Relaxed structures from a DFT study of PF2O adsorbed on Ir(111)

They can include metastable forms and reference structures, such as a clean host or a free molecule. Learned potentials proposed many of the starting structures, and made any amorphous part.

A slab (F2Ir96OP), relaxed in rev-vdW-DF2 with the first 64 atoms held:
100
Lattice="10.9144 0 0 -5.4572 9.4522 0 0 0 27.5" pbc="T T F"
Ir 1.364 0.788 6
Ir 4.093 0.788 6
Ir 6.822 0.788 6
Ir 9.55 0.788 6
Ir 0 3.151 6
Ir 2.729 3.151 6
Ir 5.457 3.151 6
Ir 8.186 3.151 6
Ir -1.364 5.514 6
Ir 1.364 5.514 6
Ir 4.093 5.514 6
Ir 6.822 5.514 6
Ir -2.729 7.877 6
Ir 0 7.877 6
Ir 2.729 7.877 6
Ir 5.457 7.877 6
Ir 0 0 8.228
Ir 2.729 0 8.228
Ir 5.457 0 8.228
Ir 8.186 0 8.228
Ir -1.364 2.363 8.228
Ir 1.364 2.363 8.228
Ir 4.093 2.363 8.228
Ir 6.822 2.363 8.228
Ir -2.729 4.726 8.228
Ir 0 4.726 8.228
Ir 2.729 4.726 8.228
Ir 5.457 4.726 8.228
Ir -4.093 7.089 8.228
Ir -1.364 7.089 8.228
Ir 1.364 7.089 8.228
Ir 4.093 7.089 8.228
Ir 0 1.575 10.456
Ir 2.729 1.575 10.456
Ir 5.457 1.575 10.456
Ir 8.186 1.575 10.456
Ir -1.364 3.938 10.456
Ir 1.364 3.938 10.456
Ir 4.093 3.938 10.456
Ir 6.822 3.938 10.456
Ir -2.729 6.301 10.456
Ir 0 6.301 10.456
Ir 2.729 6.301 10.456
Ir 5.457 6.301 10.456
Ir -4.093 8.665 10.456
Ir -1.364 8.665 10.456
Ir 1.364 8.665 10.456
Ir 4.093 8.665 10.456
Ir 1.364 0.788 12.684
Ir 4.093 0.788 12.684
Ir 6.822 0.788 12.684
Ir 9.55 0.788 12.684
Ir 0 3.151 12.684
Ir 2.729 3.151 12.684
Ir 5.457 3.151 12.684
Ir 8.186 3.151 12.684
Ir -1.364 5.514 12.684
Ir 1.364 5.514 12.684
Ir 4.093 5.514 12.684
Ir 6.822 5.514 12.684
Ir -2.729 7.877 12.684
Ir 0 7.877 12.684
Ir 2.729 7.877 12.684
Ir 5.457 7.877 12.684
Ir 0.008 0.002 14.894
Ir -1.355 2.37 14.897
Ir 1.369 2.367 14.907
Ir 4.098 2.359 14.898
Ir 6.825 2.358 14.895
Ir -2.717 4.726 14.893
Ir 0.007 4.74 14.913
Ir 2.728 4.728 14.897
Ir 5.461 4.723 14.896
Ir -4.085 7.088 14.897
Ir -1.359 7.085 14.911
Ir 1.355 7.08 14.909
Ir 4.091 7.085 14.902
Ir -2.709 9.439 14.936
Ir -0.008 9.434 14.926
Ir 2.727 9.444 14.893
Ir 0.009 1.57 17.08
Ir 2.737 1.588 17.081
Ir 5.478 1.591 17.077
Ir 8.201 1.57 17.079
Ir -1.36 3.92 17.075
Ir 1.382 3.926 17.084
Ir 4.105 3.934 17.082
Ir 6.832 3.928 17.08
Ir -2.761 6.275 17.068
Ir 2.762 6.293 17.082
Ir 5.469 6.294 17.078
Ir -4.103 8.659 17.078
Ir 1.418 8.68 17.066
Ir 4.111 8.661 17.079
Ir 0.024 6.28 17.219
Ir -1.368 8.689 17.151
P -0.394 6.994 19.284
O -1.169 8.332 19.254
F -1.2 6.03 20.235
F 0.842 7.217 20.236

A slab (F2Ir96OP), relaxed in rev-vdW-DF2 with the first 64 atoms held:
100
Lattice="10.9144 0 0 -5.4572 9.4522 0 0 0 27.5" pbc="T T F"
Ir 1.364 0.788 6
Ir 4.093 0.788 6
Ir 6.822 0.788 6
Ir 9.55 0.788 6
Ir 0 3.151 6
Ir 2.729 3.151 6
Ir 5.457 3.151 6
Ir 8.186 3.151 6
Ir -1.364 5.514 6
Ir 1.364 5.514 6
Ir 4.093 5.514 6
Ir 6.822 5.514 6
Ir -2.729 7.877 6
Ir 0 7.877 6
Ir 2.729 7.877 6
Ir 5.457 7.877 6
Ir 0 0 8.228
Ir 2.729 0 8.228
Ir 5.457 0 8.228
Ir 8.186 0 8.228
Ir -1.364 2.363 8.228
Ir 1.364 2.363 8.228
Ir 4.093 2.363 8.228
Ir 6.822 2.363 8.228
Ir -2.729 4.726 8.228
Ir 0 4.726 8.228
Ir 2.729 4.726 8.228
Ir 5.457 4.726 8.228
Ir -4.093 7.089 8.228
Ir -1.364 7.089 8.228
Ir 1.364 7.089 8.228
Ir 4.093 7.089 8.228
Ir 0 1.575 10.456
Ir 2.729 1.575 10.456
Ir 5.457 1.575 10.456
Ir 8.186 1.575 10.456
Ir -1.364 3.938 10.456
Ir 1.364 3.938 10.456
Ir 4.093 3.938 10.456
Ir 6.822 3.938 10.456
Ir -2.729 6.301 10.456
Ir 0 6.301 10.456
Ir 2.729 6.301 10.456
Ir 5.457 6.301 10.456
Ir -4.093 8.665 10.456
Ir -1.364 8.665 10.456
Ir 1.364 8.665 10.456
Ir 4.093 8.665 10.456
Ir 1.364 0.788 12.684
Ir 4.093 0.788 12.684
Ir 6.822 0.788 12.684
Ir 9.55 0.788 12.684
Ir 0 3.151 12.684
Ir 2.729 3.151 12.684
Ir 5.457 3.151 12.684
Ir 8.186 3.151 12.684
Ir -1.364 5.514 12.684
Ir 1.364 5.514 12.684
Ir 4.093 5.514 12.684
Ir 6.822 5.514 12.684
Ir -2.729 7.877 12.684
Ir 0 7.877 12.684
Ir 2.729 7.877 12.684
Ir 5.457 7.877 12.684
Ir 2.732 0.011 14.928
Ir 5.457 0 14.906
Ir -1.357 2.362 14.896
Ir 1.381 2.353 14.928
Ir 4.085 2.355 14.928
Ir 6.819 2.359 14.904
Ir -2.724 4.724 14.891
Ir 0.005 4.72 14.896
Ir 2.733 4.722 14.895
Ir 5.46 4.721 14.896
Ir -4.087 7.09 14.896
Ir -1.361 7.093 14.904
Ir 1.369 7.087 14.898
Ir 4.097 7.087 14.898
Ir 2.732 9.449 14.898
Ir -5.452 9.451 14.895
Ir -0.011 1.565 17.076
Ir 5.501 1.573 17.081
Ir 8.204 1.569 17.08
Ir -1.355 3.933 17.079
Ir 6.836 3.937 17.078
Ir 1.368 3.953 17.076
Ir 4.111 3.959 17.073
Ir -2.72 6.29 17.078
Ir 0.015 6.289 17.08
Ir 2.741 6.296 17.082
Ir 5.47 6.294 17.083
Ir -4.102 8.639 17.073
Ir -1.341 8.628 17.081
Ir 1.385 8.652 17.08
Ir 4.104 8.656 17.082
Ir 2.736 1.571 17.16
O 2.706 1.588 19.232
F 5.154 1.561 19.78
F -1.502 8.935 19.78
P 3.684 1.025 20.297
